Relaxed crystal structures

SnV2CS2 (P-3m1), relaxed in r2SCAN:
{"group": "P-3m1", "cell": {"a": 3.1, "c": 10.983}, "sites": [["C", "1a", 0, 0, 0], ["V", "2d", "1/3", "2/3", 0.1031], ["S", "2c", 0, 0, 0.2415], ["Sn", "1b", 0, 0, 0.5]]}

SnV2CS2 (P-3m1), relaxed in PBEsol:
{"group": "P-3m1", "cell": {"a": 3.064, "c": 10.923}, "sites": [["C", "1a", 0, 0, 0], ["V", "2d", "1/3", "2/3", 0.1028], ["S", "2c", 0, 0, 0.2422], ["Sn", "1b", 0, 0, 0.5]]}

Ta2VSnC2S2 (R-3m), relaxed in r2SCAN:
{"group": "R-3m", "cell": {"a": 3.18, "c": 41.288}, "sites": [["V", "3a", 0, 0, 0], ["C", "6c", 0, 0, 0.3619], ["Ta", "6c", 0, 0, 0.2757], ["S", "6c", 0, 0, 0.4316], ["Sn", "3b", 0, 0, 0.5]]}

Ta3SnC2S2 (R-3m), relaxed in r2SCAN:
{"group": "R-3m", "cell": {"a": 3.197, "c": 42.168}, "sites": [["Ta", "3a", 0, 0, 0], ["C", "6c", 0, 0, 0.3633], ["Ta", "6c", 0, 0, 0.2725], ["S", "6c", 0, 0, 0.4329], ["Sn", "3b", 0, 0, 0.5]]}

Ta4VW2SnS2 (P4/mmm), relaxed in r2SCAN:
{"group": "P4/mmm", "cell": {"a": 3.203, "c": 17.881}, "sites": [["V", "1a", 0, 0, 0], ["W", "2h", 0.5, 0.5, 0.085], ["Ta", "2g", 0, 0, 0.1713], ["Ta", "2h", 0.5, 0.5, 0.2721], ["S", "2g", 0, 0, 0.3355], ["Sn", "1b", 0, 0, 0.5]]}

Ta4VW2Sn2 (I4/mmm), relaxed in r2SCAN:
{"group": "I4/mmm", "cell": {"a": 3.324, "c": 29.374}, "sites": [["V", "2a", 0, 0, 0], ["W", "4e", 0, 0, 0.4502], ["Ta", "4e", 0, 0, 0.1022], ["Ta", "4e", 0, 0, 0.3441], ["Sn", "4e", 0, 0, 0.2125]]}

Ti2VSn2C2 (P-3m1), relaxed in r2SCAN:
{"group": "P-3m1", "cell": {"a": 3.126, "c": 12.112}, "sites": [["V", "1a", 0, 0, 0], ["C", "2d", "1/3", "2/3", 0.0978], ["Ti", "2d", "2/3", "1/3", 0.1838], ["Sn", "2c", 0, 0, 0.3773]]}

Ti2VSnC2Sb (P3m1), relaxed in r2SCAN:
{"group": "P3m1", "cell": {"a": 3.116, "c": 13.358}, "sites": [["V", "1a", 0, 0, 0], ["C", "1b", "1/3", "2/3", 0.0888], ["C", "1c", "2/3", "1/3", 0.9112], ["Ti", "1c", "2/3", "1/3", 0.166], ["Ti", "1b", "1/3", "2/3", 0.8335], ["Sn", "1a", 0, 0, 0.3558], ["Sb", "1a", 0, 0, 0.6551]]}

Ti2VPbSnC2 (P3m1), relaxed in r2SCAN:
{"group": "P3m1", "cell": {"a": 3.138, "c": 12.746}, "sites": [["V", "1a", 0, 0, 0], ["C", "1b", "1/3", "2/3", 0.0924], ["C", "1c", "2/3", "1/3", 0.9065], ["Ti", "1c", "2/3", "1/3", 0.1726], ["Ti", "1b", "1/3", "2/3", 0.8276], ["Sn", "1a", 0, 0, 0.3645], ["Pb", "1a", 0, 0, 0.6244]]}

Ti7V2Sn2C8 (P-3m1), relaxed in r2SCAN:
{"group": "P-3m1", "cell": {"a": 3.062, "c": 27.073}, "sites": [["Ti", "1a", 0, 0, 0], ["C", "2d", "1/3", "2/3", 0.0462], ["Ti", "2d", "2/3", "1/3", 0.0924], ["C", "2c", 0, 0, 0.1385], ["Ti", "2d", "1/3", "2/3", 0.1847], ["C", "2d", "2/3", "1/3", 0.2309], ["V", "2c", 0, 0, 0.2732], ["C", "2d", "1/3", "2/3", 0.3181], ["Ti", "2d", "2/3", "1/3", 0.358], ["Sn", "2c", 0, 0, 0.4446]]}

Ti7V2PbSnC8 (P3m1), relaxed in r2SCAN:
{"group": "P3m1", "cell": {"a": 3.07, "c": 27.481}, "sites": [["Ti", "1a", 0, 0, 0], ["C", "1b", "1/3", "2/3", 0.0455], ["Ti", "1c", "2/3", "1/3", 0.091], ["C", "1a", 0, 0, 0.1364], ["Ti", "1b", "1/3", "2/3", 0.1819], ["C", "1c", "2/3", "1/3", 0.2273], ["V", "1a", 0, 0, 0.2688], ["C", "1b", "1/3", "2/3", 0.3131], ["Ti", "1c", "2/3", "1/3", 0.3521], ["Sn", "1a", 0, 0, 0.4395], ["Pb", "1a", 0, 0, 0.5565], ["Ti", "1b", "1/3", "2/3", 0.6487], ["C", "1c", "2/3", "1/3", 0.6871], ["V", "1a", 0, 0, 0.7316], ["C", "1b", "1/3", "2/3", 0.773], ["Ti", "1c", "2/3", "1/3", 0.8183], ["C", "1a", 0, 0, 0.8639], ["Ti", "1b", "1/3", "2/3", 0.909], ["C", "1c", "2/3", "1/3", 0.9547]]}

Ti7V2TlSnC8 (P3m1), relaxed in r2SCAN:
{"group": "P3m1", "cell": {"a": 3.069, "c": 27.031}, "sites": [["Ti", "1a", 0, 0, 0], ["C", "1b", "1/3", "2/3", 0.0463], ["Ti", "1c", "2/3", "1/3", 0.0926], ["C", "1a", 0, 0, 0.1387], ["Ti", "1b", "1/3", "2/3", 0.1849], ["C", "1c", "2/3", "1/3", 0.2311], ["V", "1a", 0, 0, 0.2734], ["C", "1b", "1/3", "2/3", 0.3184], ["Ti", "1c", "2/3", "1/3", 0.3584], ["Sn", "1a", 0, 0, 0.445], ["Tl", "1a", 0, 0, 0.5538], ["Ti", "1b", "1/3", "2/3", 0.6431], ["C", "1c", "2/3", "1/3", 0.6818], ["V", "1a", 0, 0, 0.7273], ["C", "1b", "1/3", "2/3", 0.7693], ["Ti", "1c", "2/3", "1/3", 0.8153], ["C", "1a", 0, 0, 0.8617], ["Ti", "1b", "1/3", "2/3", 0.9075], ["C", "1c", "2/3", "1/3", 0.954]]}

Ti7V2Sn2C6N2 (P-3m1), relaxed in r2SCAN:
{"group": "P-3m1", "cell": {"a": 3.034, "c": 27.408}, "sites": [["Ti", "1a", 0, 0, 0], ["C", "2d", "1/3", "2/3", 0.0459], ["Ti", "2d", "2/3", "1/3", 0.0913], ["C", "2c", 0, 0, 0.1377], ["V", "2d", "1/3", "2/3", 0.18], ["C", "2d", "2/3", "1/3", 0.2233], ["Ti", "2c", 0, 0, 0.2677], ["N", "2d", "1/3", "2/3", 0.3144], ["Ti", "2d", "2/3", "1/3", 0.3552], ["Sn", "2c", 0, 0, 0.4425]]}

Ti7V2Sn2C7N (P3m1), relaxed in r2SCAN:
{"group": "P3m1", "cell": {"a": 3.051, "c": 27.12}, "sites": [["Ti", "1a", 0, 0, 0], ["C", "1b", "1/3", "2/3", 0.0465], ["Ti", "1c", "2/3", "1/3", 0.0922], ["C", "1a", 0, 0, 0.1389], ["V", "1b", "1/3", "2/3", 0.1816], ["C", "1c", "2/3", "1/3", 0.2254], ["Ti", "1a", 0, 0, 0.2699], ["N", "1b", "1/3", "2/3", 0.317], ["Ti", "1c", "2/3", "1/3", 0.3582], ["Sn", "1a", 0, 0, 0.4439], ["Sn", "1a", 0, 0, 0.5552], ["Ti", "1b", "1/3", "2/3", 0.6423], ["C", "1c", "2/3", "1/3", 0.6822], ["V", "1a", 0, 0, 0.7271], ["C", "1b", "1/3", "2/3", 0.7694], ["Ti", "1c", "2/3", "1/3", 0.8155], ["C", "1a", 0, 0, 0.8617], ["Ti", "1b", "1/3", "2/3", 0.9077], ["C", "1c", "2/3", "1/3", 0.9541]]}

Ti7V2Sn2C8 (P3m1), relaxed in r2SCAN:
{"group": "P3m1", "cell": {"a": 3.065, "c": 27.099}, "sites": [["Ti", "1a", 0, 0, 0], ["C", "1b", "1/3", "2/3", 0.0458], ["Ti", "1c", "2/3", "1/3", 0.0922], ["C", "1a", 0, 0, 0.138], ["Ti", "1b", "1/3", "2/3", 0.184], ["C", "1c", "2/3", "1/3", 0.2304], ["Ti", "1a", 0, 0, 0.2749], ["C", "1b", "1/3", "2/3", 0.3243], ["V", "1c", "2/3", "1/3", 0.3611], ["Sn", "1a", 0, 0, 0.4434], ["Sn", "1a", 0, 0, 0.5551], ["Ti", "1b", "1/3", "2/3", 0.6422], ["C", "1c", "2/3", "1/3", 0.682], ["V", "1a", 0, 0, 0.7268], ["C", "1b", "1/3", "2/3", 0.7692], ["Ti", "1c", "2/3", "1/3", 0.8153], ["C", "1a", 0, 0, 0.8614], ["Ti", "1b", "1/3", "2/3", 0.9076], ["C", "1c", "2/3", "1/3", 0.9536]]}

Ti7V2Sn2C8 (R-3m), relaxed in r2SCAN:
{"group": "R-3m", "cell": {"a": 3.059, "c": 82.072}, "sites": [["Ti", "3a", 0, 0, 0], ["C", "6c", 0, 0, 0.3485], ["Ti", "6c", 0, 0, 0.3029], ["C", "6c", 0, 0, 0.0456], ["Ti", "6c", 0, 0, 0.3942], ["C", "6c", 0, 0, 0.2572], ["Ti", "6c", 0, 0, 0.0909], ["C", "6c", 0, 0, 0.4405], ["V", "6c", 0, 0, 0.2139], ["Sn", "6c", 0, 0, 0.4812]]}
